Relaxed point defects in Bi3Ga5O12 (Ia-3d)

Each is one defect in a periodic cell, named by the atoms that it adds and removes. Nearby atoms may have rearranged, and its site needn't be the most stable one. Unless it was free, the lattice is the bulk crystal's, which may come from another functional.

One O vacancy (Bi12Ga20O47, charge +2), loosely relaxed in r2SCAN:
79
Lattice="6.267 6.267 -6.267 6.267 6.267 6.267 6.267 -6.267 -6.267" pbc="T T T"
O 12.122 0.677 -10.72
Ga 10.931 0.019 -9.474
O 13.84 2.51 -9.009
O 9.78 1.304 -8.751
Ga 12.542 3.106 -7.821
O 8.713 4.016 -7.741
O 8.152 -0.335 -6.898
O 6.911 -4.424 -6.636
O 11.934 1.812 -6.601
O 13.16 4.413 -6.629
Ga 12.457 -0.047 -6.541
Ga 9.396 -1.579 -6.297
Bi 9.412 1.513 -6.219
Ga 9.469 4.74 -6.196
Bi 15.681 4.678 -6.173
Ga 18.77 6.279 -6.248
O 6.907 1.86 -5.883
O 10.671 -0.314 -5.718
O 8.115 5.884 -5.595
O 14.389 6.648 -5.604
O 8.765 -2.705 -4.977
O 10.101 3.541 -4.971
O 14.994 2.709 -4.943
Bi 6.276 -3.133 -4.702
Ga 6.248 3.138 -4.701
Bi 12.479 3.331 -4.682
O 6.667 -0.622 -4.429
O 12.15 5.587 -4.396
O 9.046 1.278 -3.847
O 16.019 4.987 -3.815
O 9.797 7.544 -3.781
O 4.96 2.44 -3.523
O 7.555 3.773 -3.548
O 13.823 8.764 -3.511
Ga 7.855 0.013 -3.161
Bi 4.747 0.062 -3.235
Bi 7.848 6.242 -3.236
Ga 9.399 -3.131 -3.143
Ga 9.397 3.137 -3.127
Ga 10.958 6.267 -3.113
Bi 14.121 6.328 -3.134
Bi 10.946 0.003 -3.023
O 5.004 -2.528 -2.747
O 11.243 2.476 -2.732
O 13.811 3.788 -2.733
O 9.107 -1.204 -2.504
O 9.769 4.991 -2.498
O 2.73 1.117 -2.361
O 5.85 5.566 -1.99
O 6.674 0.669 -1.884
O 12.141 6.944 -1.853
Bi 6.292 3.092 -1.571
Ga 12.537 3.113 -1.553
Bi 12.405 9.317 -1.556
O 8.701 2.732 -1.31
O 3.765 3.498 -1.304
O 10.051 8.998 -1.268
O 10.646 0.378 -0.739
O 4.458 -0.336 -0.579
O 8.074 6.64 -0.594
O 11.894 4.431 -0.4
Ga 6.286 0.032 -0.019
Bi 3.17 1.582 0
Ga 9.375 1.565 -0.038
Bi 9.391 4.717 0.001
Ga 12.539 6.257 -0.016
Ga 9.361 7.823 0.018
O 5.667 1.883 0.393
O 6.84 4.507 0.399
O 11.818 10.691 0.42
O 10.68 6.656 0.636
O 10.078 2.714 1.229
Ga 6.276 3.18 1.579
O 9.036 4.95 2.349
O 4.978 3.785 2.769
Ga 9.449 3.117 3.057
Ga 9.355 9.356 3.153
Ga 8.205 5.692 3.809
O 6.527 5.627 4.446

One O vacancy (Bi12Ga20O47), loosely relaxed in r2SCAN:
79
Lattice="6.267 6.267 -6.267 6.267 6.267 6.267 6.267 -6.267 -6.267" pbc="T T T"
O 12.153 0.653 -10.697
Ga 10.959 0.003 -9.437
O 13.817 2.489 -9.007
O 9.787 1.276 -8.753
Ga 12.534 3.106 -7.817
O 8.749 3.504 -7.532
O 8.141 -0.379 -6.902
O 6.936 -4.407 -6.647
O 11.922 1.816 -6.608
O 13.16 4.405 -6.633
Ga 9.419 -1.568 -6.259
Ga 6.265 0.002 -6.254
Ga 9.403 4.706 -6.276
Bi 9.38 1.567 -6.232
Bi 15.687 4.689 -6.247
O 6.938 1.847 -5.867
O 10.723 -0.39 -5.618
O 8.122 5.867 -5.591
O 14.387 6.653 -5.606
O 8.764 -2.746 -4.979
O 15.018 2.762 -4.988
O 10.073 3.534 -4.985
Bi 6.275 -3.11 -4.683
Ga 6.26 3.121 -4.698
Bi 12.5 3.229 -4.68
O 6.659 -0.668 -4.417
O 12.14 5.596 -4.415
O 9.023 1.279 -3.794
O 16.043 4.984 -3.797
O 9.793 7.545 -3.778
O 4.986 2.48 -3.511
O 7.554 3.771 -3.527
O 13.811 8.764 -3.52
Bi 7.846 6.248 -3.183
Bi 4.604 -0.006 -3.122
Ga 7.829 -0.001 -3.139
Bi 11.016 -0.004 -3.099
Ga 9.402 3.129 -3.122
Ga 15.657 3.125 -3.129
Ga 10.969 6.267 -3.115
Bi 14.115 6.286 -3.11
Ga 9.407 9.4 -3.123
O 4.98 -2.508 -2.724
O 11.252 2.496 -2.732
O 13.81 3.814 -2.738
O 9.039 -1.263 -2.488
O 2.731 1.271 -2.506
O 9.78 4.986 -2.486
O 5.872 5.592 -1.907
O 6.674 0.666 -1.84
O 12.161 6.899 -1.844
Bi 6.284 3.074 -1.58
Ga 12.541 3.138 -1.554
Bi 12.573 9.465 -1.57
O 8.741 2.74 -1.278
O 3.777 3.512 -1.277
O 10.043 9.018 -1.275
O 4.411 -0.377 -0.659
O 10.691 0.392 -0.66
O 8.099 6.647 -0.62
O 11.882 4.416 -0.376
Ga 6.239 6.219 -0.111
Ga 0.014 0.002 -0.012
Ga 6.273 0.009 -0.007
Bi 3.109 1.578 -0.023
Ga 9.4 1.562 0
Bi 9.397 4.697 0.029
Ga 9.389 7.838 0.001
O 5.615 1.853 0.394
O 6.913 4.426 0.383
O 11.868 10.68 0.405
O 10.671 6.659 0.655
O 10.049 2.745 1.283
Ga 6.26 3.144 1.566
O 9.016 5.005 2.486
O 4.99 3.8 2.757
Ga 7.676 6.373 2.921
Ga 9.393 3.144 3.136
O 6.685 5.57 4.45

One O vacancy (Bi12Ga20O47, charge +1, atomic moments summing to 0.6 μB), loosely relaxed in r2SCAN:
79
Lattice="6.267 6.267 -6.267 6.267 6.267 6.267 6.267 -6.267 -6.267" pbc="T T T"
O 12.146 0.665 -10.714
Ga 10.948 0.007 -9.47
Ga 9.402 3.124 -9.394
O 13.823 2.496 -9.011
O 9.792 1.268 -8.745
Ga 12.538 3.102 -7.819
O 8.753 3.503 -7.533
O 8.139 -0.371 -6.901
O 6.935 -4.413 -6.657
O 11.926 1.811 -6.605
O 13.157 4.417 -6.644
Ga 12.467 -0.063 -6.478
Ga 9.417 -1.563 -6.263
Ga 6.263 -0.002 -6.254
Ga 9.409 4.711 -6.283
Bi 9.379 1.575 -6.246
Bi 15.687 4.675 -6.217
O 6.935 1.843 -5.857
O 10.73 -0.381 -5.626
O 8.121 5.87 -5.598
O 14.39 6.649 -5.613
O 8.769 -2.738 -4.977
O 15 2.742 -4.974
O 10.08 3.548 -4.981
Bi 6.269 -3.123 -4.691
Ga 6.259 3.131 -4.699
Bi 12.475 3.312 -4.688
O 6.652 -0.661 -4.406
O 12.133 5.598 -4.418
O 9.051 1.269 -3.775
O 16.032 4.984 -3.818
O 9.792 7.538 -3.787
O 4.987 2.484 -3.504
O 7.564 3.768 -3.533
O 13.809 8.764 -3.517
Bi 7.846 6.231 -3.218
Bi 4.666 -0.009 -3.13
Ga 7.831 0.008 -3.145
Bi 10.931 -0.025 -3.077
Ga 9.411 3.135 -3.119
Ga 15.651 3.135 -3.128
Ga 10.969 6.272 -3.11
Bi 14.114 6.288 -3.105
Ga 9.408 9.388 -3.124
O 4.985 -2.507 -2.728
O 11.266 2.496 -2.746
O 13.805 3.828 -2.744
O 9.071 -1.237 -2.504
O 2.737 1.282 -2.48
O 9.781 4.993 -2.476
O 5.858 5.564 -1.961
O 6.669 0.672 -1.854
O 12.158 6.916 -1.843
Bi 6.28 3.083 -1.593
Ga 12.544 3.141 -1.556
Bi 12.544 9.398 -1.565
O 8.744 2.746 -1.281
O 3.779 3.519 -1.282
O 10.034 9.004 -1.271
O 4.417 -0.368 -0.66
O 10.683 0.386 -0.7
O 8.076 6.64 -0.599
O 11.879 4.42 -0.379
Ga 0.006 0.007 -0.006
Ga 6.275 0.024 -0.011
Bi 3.131 1.592 0.001
Ga 9.398 1.563 -0.007
Bi 9.395 4.699 0.013
Ga 9.375 7.827 0.009
O 5.624 1.865 0.393
O 6.897 4.472 0.411
O 11.861 10.686 0.403
O 10.669 6.653 0.655
O 10.049 2.737 1.284
Ga 6.261 3.16 1.569
O 9.02 4.991 2.503
O 4.986 3.791 2.771
Ga 7.802 6.271 3.137
O 6.672 5.564 4.453

One O vacancy (Bi12Ga20O47, charge +2), loosely relaxed in HSE06:
79
Lattice="6.267 6.267 -6.267 6.267 6.267 6.267 6.267 -6.267 -6.267" pbc="T T T"
O 12.123 0.679 -10.728
Ga 10.945 0.024 -9.477
O 13.842 2.531 -9.009
O 9.769 1.291 -8.775
Ga 12.543 3.1 -7.818
O 8.744 4.039 -7.746
O 8.159 -0.317 -6.89
O 6.908 -4.42 -6.636
Ga 12.452 -0.047 -6.553
O 11.927 1.81 -6.607
O 13.139 4.403 -6.616
Ga 9.385 -1.582 -6.301
Bi 9.423 1.49 -6.206
Ga 9.487 4.738 -6.199
Bi 15.695 4.671 -6.14
O 6.87 1.863 -5.888
O 10.657 -0.316 -5.746
O 8.123 5.872 -5.59
O 14.391 6.648 -5.6
O 8.761 -2.704 -4.988
O 10.12 3.545 -4.975
O 15.047 2.737 -4.944
Bi 6.287 -3.135 -4.699
Ga 6.242 3.135 -4.701
Bi 12.459 3.352 -4.673
O 6.664 -0.605 -4.42
O 12.151 5.582 -4.376
O 9.051 1.28 -3.861
O 16.017 5.008 -3.82
O 9.787 7.533 -3.772
O 7.554 3.771 -3.563
O 4.964 2.425 -3.521
O 13.819 8.753 -3.506
Bi 4.755 0.09 -3.253
Bi 7.865 6.224 -3.271
Ga 9.393 -3.131 -3.155
Ga 7.866 0.012 -3.168
Ga 9.4 3.144 -3.124
Ga 15.62 3.112 -3.107
Ga 10.956 6.268 -3.112
Bi 14.127 6.362 -3.147
Bi 10.947 0.018 -2.988
O 5.013 -2.556 -2.759
O 11.237 2.497 -2.723
O 13.807 3.766 -2.738
O 9.119 -1.191 -2.522
O 9.749 5.003 -2.523
O 2.742 1.081 -2.346
O 5.854 5.569 -2.001
O 6.679 0.669 -1.897
O 12.13 6.955 -1.856
Bi 6.322 3.077 -1.568
Ga 12.541 3.119 -1.549
Bi 12.364 9.287 -1.55
O 8.677 2.718 -1.318
O 3.739 3.489 -1.306
O 10.057 8.993 -1.254
O 10.635 0.394 -0.754
O 4.463 -0.32 -0.547
O 8.081 6.637 -0.533
O 11.913 4.435 -0.396
Ga 6.292 0.028 -0.026
Ga 12.505 0.022 0.018
Bi 3.172 1.576 -0.024
Ga 9.363 1.569 -0.043
Bi 9.364 4.734 0.036
Ga 12.543 6.251 -0.014
Ga 9.367 7.826 0.031
O 5.688 1.89 0.378
O 6.837 4.491 0.393
O 11.803 10.692 0.432
O 10.663 6.635 0.649
O 10.064 2.716 1.213
Ga 6.278 3.174 1.582
O 9.016 4.942 2.336
O 4.984 3.756 2.777
Ga 9.463 3.115 3.053
Ga 8.208 5.664 3.82
O 6.522 5.646 4.448

One O vacancy (Bi12Ga20O47, charge +1, atomic moments summing to 0.6 μB), relaxed in HSE06:
79
Lattice="6.267 6.267 -6.267 6.267 6.267 6.267 6.267 -6.267 -6.267" pbc="T T T"
O 12.143 0.659 -10.72
Ga 10.953 0.009 -9.469
Ga 9.402 3.125 -9.397
O 13.819 2.519 -9.025
O 9.778 1.259 -8.76
Ga 12.54 3.102 -7.822
O 8.766 3.503 -7.525
O 8.148 -0.364 -6.909
O 6.94 -4.413 -6.664
O 11.917 1.811 -6.627
O 13.14 4.407 -6.633
Ga 12.459 -0.06 -6.493
Ga 9.418 -1.561 -6.266
Ga 6.262 -0.004 -6.256
Ga 9.419 4.711 -6.282
Bi 9.386 1.57 -6.248
Bi 15.702 4.662 -6.192
O 6.931 1.843 -5.858
O 10.719 -0.373 -5.649
O 8.127 5.859 -5.586
O 14.39 6.647 -5.611
O 8.783 -2.747 -4.992
O 15.05 2.762 -4.977
O 10.09 3.549 -4.983
Bi 6.271 -3.117 -4.691
Ga 6.26 3.124 -4.702
Bi 12.447 3.321 -4.685
O 6.654 -0.658 -4.403
O 12.123 5.581 -4.409
O 9.06 1.268 -3.764
O 16.032 4.994 -3.813
O 9.786 7.528 -3.781
O 5.003 2.485 -3.493
O 7.561 3.766 -3.535
O 13.799 8.778 -3.506
Bi 7.855 6.219 -3.245
Bi 4.672 -0.017 -3.133
Ga 7.831 0.011 -3.148
Bi 10.92 -0.014 -3.058
Ga 9.412 3.139 -3.11
Ga 15.653 3.129 -3.126
Ga 10.966 6.273 -3.105
Bi 14.113 6.286 -3.097
Ga 9.407 9.387 -3.125
O 13.803 3.823 -2.75
O 4.993 -2.515 -2.744
O 11.263 2.523 -2.742
O 9.082 -1.221 -2.528
O 2.747 1.268 -2.481
O 9.764 5.006 -2.482
O 5.86 5.568 -1.968
O 6.67 0.671 -1.861
O 12.16 6.913 -1.851
Bi 6.289 3.069 -1.594
Ga 12.548 3.144 -1.556
Bi 12.54 9.399 -1.574
O 8.738 2.749 -1.276
O 3.767 3.508 -1.278
O 10.025 9.009 -1.265
O 4.414 -0.367 -0.663
O 10.68 0.399 -0.711
O 8.079 6.637 -0.563
O 11.892 4.418 -0.377
Ga 6.279 0.021 -0.014
Ga 12.538 0.008 -0.005
Bi 3.141 1.604 -0.007
Ga 9.391 1.563 -0.007
Bi 9.372 4.706 0.02
Ga 9.378 7.826 0.012
O 5.628 1.863 0.393
O 6.888 4.465 0.405
O 11.849 10.681 0.415
O 10.663 6.641 0.652
O 10.039 2.74 1.277
Ga 6.259 3.164 1.568
O 9.018 5 2.517
O 4.995 3.778 2.783
Ga 7.795 6.267 3.157
O 6.677 5.559 4.468

One O vacancy (Bi12Ga20O47), relaxed in HSE06:
79
Lattice="6.267 6.267 -6.267 6.267 6.267 6.267 6.267 -6.267 -6.267" pbc="T T T"
O 12.158 0.651 -10.695
Ga 10.958 0.008 -9.442
O 13.81 2.499 -9.017
O 9.777 1.271 -8.766
Ga 12.535 3.101 -7.816
O 8.752 3.506 -7.527
O 8.149 -0.376 -6.901
O 6.941 -4.408 -6.653
O 11.925 1.816 -6.609
O 13.145 4.397 -6.626
Ga 9.422 -1.565 -6.26
Ga 6.264 0 -6.257
Ga 9.407 4.707 -6.274
Bi 9.372 1.564 -6.221
Bi 15.689 4.687 -6.245
O 6.938 1.847 -5.866
O 10.723 -0.383 -5.63
O 8.127 5.866 -5.588
O 14.39 6.652 -5.607
O 8.773 -2.751 -4.988
O 15.032 2.766 -4.99
O 10.078 3.53 -4.991
Bi 6.277 -3.1 -4.683
Ga 6.262 3.117 -4.697
Bi 12.5 3.232 -4.678
O 6.667 -0.669 -4.416
O 12.135 5.587 -4.413
O 9.029 1.275 -3.796
O 16.04 4.991 -3.79
O 9.789 7.541 -3.772
O 4.996 2.487 -3.502
O 7.553 3.765 -3.525
O 13.807 8.78 -3.514
Bi 7.849 6.241 -3.193
Bi 4.605 -0.007 -3.122
Ga 7.836 -0.003 -3.139
Bi 11.022 -0.003 -3.1
Ga 9.404 3.127 -3.122
Ga 10.967 6.267 -3.117
Bi 14.11 6.286 -3.109
Ga 9.407 9.402 -3.121
O 4.987 -2.517 -2.73
O 11.254 2.502 -2.734
O 13.804 3.807 -2.743
O 9.039 -1.262 -2.489
O 2.743 1.264 -2.506
O 9.774 4.989 -2.495
O 5.873 5.591 -1.927
O 12.163 6.885 -1.852
O 6.68 0.667 -1.843
Bi 6.299 3.062 -1.582
Ga 12.542 3.137 -1.555
Bi 12.576 9.475 -1.569
O 8.746 2.743 -1.273
O 3.767 3.506 -1.271
O 10.028 9.02 -1.267
O 4.408 -0.378 -0.662
O 10.688 0.394 -0.655
O 8.096 6.644 -0.604
O 11.887 4.409 -0.372
Ga 6.226 6.215 -0.15
Ga 0.008 0 -0.004
Ga 6.275 0.01 -0.007
Bi 3.113 1.581 -0.031
Ga 9.399 1.561 0.002
Bi 9.386 4.706 0.036
Ga 9.385 7.834 0.005
O 5.626 1.86 0.395
O 6.905 4.432 0.383
O 11.864 10.67 0.411
O 10.666 6.652 0.654
O 10.038 2.756 1.275
Ga 6.26 3.153 1.567
O 9.01 5.021 2.503
O 4.998 3.801 2.764
Ga 7.665 6.384 2.938
Ga 9.397 3.145 3.134
Ga 9.393 9.393 3.137
O 6.676 5.564 4.463

One interstitial K atom (Bi12Ga20KO48, charge +1), loosely relaxed in r2SCAN:
81
Lattice="6.267 6.267 -6.267 6.267 6.267 6.267 6.267 -6.267 -6.267" pbc="T T T"
K 11.468 1.336 -9.682
Ga 15.645 3.116 -9.407
O 13.799 2.549 -9.061
O 9.392 1.443 -8.561
Ga 12.591 3.24 -7.828
O 8.677 3.671 -7.522
O 8.084 -0.317 -6.88
O 11.92 1.886 -6.746
O 13.187 4.479 -6.627
O 6.83 -4.446 -6.474
Ga 9.43 -1.473 -6.347
Ga 12.558 0.028 -6.286
Bi 9.328 1.631 -6.346
Ga 9.467 4.73 -6.266
Bi 15.646 4.722 -6.316
Ga 12.54 6.282 -6.214
O 6.918 1.953 -5.896
O 8.202 5.956 -5.678
O 10.713 -0.35 -5.638
O 14.369 6.687 -5.612
O 8.742 -2.627 -5.043
O 14.965 2.693 -5.029
O 10.129 3.586 -4.981
Bi 6.519 -2.728 -4.781
Ga 6.349 3.405 -4.813
Bi 12.482 3.175 -4.712
O 12.088 5.611 -4.45
O 6.696 -0.541 -4.422
O 12.89 0.661 -4.443
O 6.02 5.554 -4.375
O 15.805 4.995 -3.887
O 9.825 7.581 -3.916
O 9.047 1.293 -3.77
O 13.776 8.769 -3.667
O 5.026 2.955 -3.553
O 7.712 3.749 -3.533
Bi 10.976 -0.027 -3.234
Ga 15.449 3.056 -3.202
Ga 10.955 6.28 -3.167
Bi 4.666 -0.072 -3.05
Ga 7.889 0.053 -3.111
Ga 9.496 3.103 -3.149
Bi 7.873 6.046 -3.13
Bi 14.135 6.367 -3.143
Ga 4.836 4.82 -2.968
O 4.959 -2.335 -2.674
O 11.251 2.421 -2.725
O 13.718 3.679 -2.714
O 8.985 -1.288 -2.48
O 2.773 1.289 -2.482
O 9.833 4.968 -2.463
O 6.695 0.662 -1.83
O 6.008 5.584 -1.8
O 12.068 6.94 -1.846
Bi 12.444 9.291 -1.654
Bi 6.561 2.928 -1.494
Ga 12.492 3.035 -1.508
O 3.809 3.81 -1.499
O 10.029 8.946 -1.362
O 8.8 2.713 -1.251
O 4.424 -0.303 -0.666
O 8.158 6.607 -0.629
O 10.685 0.383 -0.475
O 11.952 4.456 -0.399
Ga 12.536 12.406 -0.055
Ga 12.514 6.389 -0.026
Ga 9.411 7.829 -0.032
O 11.768 10.529 0.004
Bi 3.136 1.552 0.058
Ga 9.423 1.59 0.11
Bi 9.413 4.741 0.063
O 5.61 1.882 0.345
O 6.99 4.41 0.388
O 10.698 6.68 0.685
O 10.014 2.799 1.366
Ga 6.207 3.192 1.53
O 9.024 5.071 2.489
O 4.91 3.828 2.676
Ga 7.809 6.335 3.112
Ga 9.236 3.233 3.175
O 6.638 5.693 4.36

One interstitial K atom (Bi12Ga20KO48, charge -1), loosely relaxed in r2SCAN:
81
Lattice="6.267 6.267 -6.267 6.267 6.267 6.267 6.267 -6.267 -6.267" pbc="T T T"
K 11.664 1.781 -10.335
Ga 10.825 -0.684 -9.063
O 13.881 2.404 -8.946
O 9.909 0.955 -8.693
O 10.11 -2.215 -7.866
Ga 12.552 3.175 -7.908
O 8.75 3.555 -7.597
O 8.035 -0.03 -7.032
O 11.925 1.852 -6.712
O 13.129 4.422 -6.662
O 6.761 -4.447 -6.456
Ga 9.217 -1.526 -6.377
Bi 9.521 1.555 -6.381
Ga 9.415 4.678 -6.285
Bi 15.612 4.733 -6.278
Ga 12.506 6.24 -6.246
O 6.847 2.05 -5.822
O 10.615 -0.371 -5.665
O 8.128 5.866 -5.654
O 14.312 6.649 -5.643
Bi 7.086 -2.397 -5.1
O 14.905 2.695 -5.024
O 10.079 3.578 -4.969
O 9.383 -2.857 -4.857
Bi 12.497 3.172 -4.7
Ga 6.17 3.388 -4.685
O 6.663 -0.291 -4.436
O 12.845 0.646 -4.4
O 12.14 5.545 -4.42
O 5.869 5.723 -4.239
O 15.796 4.92 -3.987
O 9.83 7.418 -3.854
O 9.058 1.3 -3.808
O 4.942 2.611 -3.53
O 7.572 3.751 -3.48
O 13.862 8.702 -3.522
Bi 10.943 -0.073 -3.209
Ga 9.42 3.092 -3.158
Ga 15.555 3.115 -3.197
Bi 4.691 0.049 -3.143
Ga 7.857 0.138 -3.069
Bi 7.791 6.102 -3.086
Ga 10.966 6.154 -3.14
Bi 14.115 6.367 -3.124
Ga 9.454 9.289 -3.025
O 4.884 -2.378 -2.664
O 11.22 2.421 -2.707
O 13.727 3.686 -2.709
O 8.934 -1.277 -2.544
O 2.77 1.335 -2.482
O 9.792 4.909 -2.454
O 12.035 6.985 -1.889
O 6.627 0.685 -1.812
O 6.07 5.534 -1.707
Bi 6.344 3.105 -1.515
Ga 12.471 3.05 -1.503
Bi 12.545 9.373 -1.539
O 8.685 2.729 -1.313
O 10.096 8.939 -1.282
O 4.399 -0.349 -0.605
O 8.132 6.604 -0.592
O 10.62 0.412 -0.468
O 11.831 4.509 -0.456
Ga 9.283 1.593 0.011
Bi 9.459 4.717 -0.006
Ga 12.48 6.547 -0.048
Ga 9.357 7.833 -0.007
Ga 12.504 12.43 -0.008
Ga 6.294 6.257 0.053
O 11.738 10.606 0.117
Bi 3.216 1.5 0.186
O 5.576 1.839 0.447
O 6.919 4.368 0.458
O 10.664 6.694 0.678
O 9.742 2.846 1.277
Ga 6.25 3.125 1.627
O 8.979 5.135 2.464
O 5.09 3.835 2.879
Ga 9.311 3.355 3.105
Ga 7.801 6.387 3.158
O 6.643 5.715 4.415

One interstitial K atom (Bi12Ga20KO48, atomic moments summing to 0.8 μB), loosely relaxed in r2SCAN:
81
Lattice="6.267 6.267 -6.267 6.267 6.267 6.267 6.267 -6.267 -6.267" pbc="T T T"
O 12.184 0.593 -10.716
Ga 11.026 -0.079 -9.424
O 9.845 1.261 -8.813
K 13.307 1.501 -8.46
Ga 12.142 3.932 -7.711
O 8.749 3.468 -7.595
O 8.121 -0.397 -6.977
O 10.949 5.429 -7.017
O 11.711 2.336 -6.753
O 6.997 -4.387 -6.714
Bi 9.491 1.589 -6.372
O 13.354 4.521 -6.4
Ga 9.42 -1.516 -6.313
Ga 9.453 4.628 -6.297
Bi 15.689 4.688 -6.224
Ga 12.594 6.325 -6.161
O 8.061 5.829 -6.034
O 6.927 1.846 -5.948
O 10.723 -0.385 -5.642
O 14.409 6.743 -5.523
O 8.792 -2.718 -5.025
O 14.976 2.744 -4.936
O 9.948 3.414 -4.94
Ga 6.174 3.012 -4.763
Bi 6.238 -2.913 -4.682
Bi 12.532 3.114 -4.737
O 6.626 -0.614 -4.499
O 12.928 0.708 -4.498
O 12.072 5.724 -4.355
O 8.97 1.113 -3.751
O 16.042 4.956 -3.741
Bi 8.125 5.627 -3.743
O 7.514 3.49 -3.555
O 9.55 7.622 -3.614
O 4.92 2.454 -3.534
O 13.791 8.72 -3.488
Bi 4.626 0.071 -3.268
Ga 9.409 -2.995 -3.103
Ga 7.815 -0.26 -3.062
Bi 10.955 0.078 -3.126
Ga 9.405 2.906 -3.107
Ga 15.615 3.145 -3.119
Bi 14.097 6.251 -3.123
Ga 10.879 6.36 -3.091
O 4.833 -2.389 -2.977
O 7.367 -2.466 -2.745
O 11.244 2.439 -2.689
O 13.798 3.816 -2.739
O 2.707 1.272 -2.465
O 9.858 4.9 -2.41
O 9.308 -1.167 -2.346
O 6.66 0.54 -1.832
O 5.8 5.502 -1.753
O 12.099 6.983 -1.849
Bi 6.266 3.05 -1.574
Ga 12.529 3.17 -1.57
Bi 12.58 9.446 -1.578
O 8.693 2.71 -1.296
O 3.712 3.461 -1.264
O 9.845 9.013 -1.229
O 10.703 0.465 -0.687
O 11.893 4.456 -0.4
O 8.102 6.548 -0.421
Ga 12.459 0.053 -0.053
Bi 9.407 4.682 -0.06
Ga 12.553 6.311 -0.062
Ga 9.407 1.575 0.003
Bi 2.988 1.665 -0.048
Ga 6.304 5.993 0.102
Ga 9.349 7.81 0.084
O 5.552 1.804 0.355
O 6.945 4.234 0.405
O 11.887 10.664 0.407
O 10.691 6.675 0.664
O 10.025 2.774 1.24
Ga 6.226 3.007 1.584
O 8.935 5.03 2.43
O 4.987 3.71 2.739
Ga 9.349 3.119 3.048
Ga 7.775 6.282 3.108
O 6.59 5.599 4.358
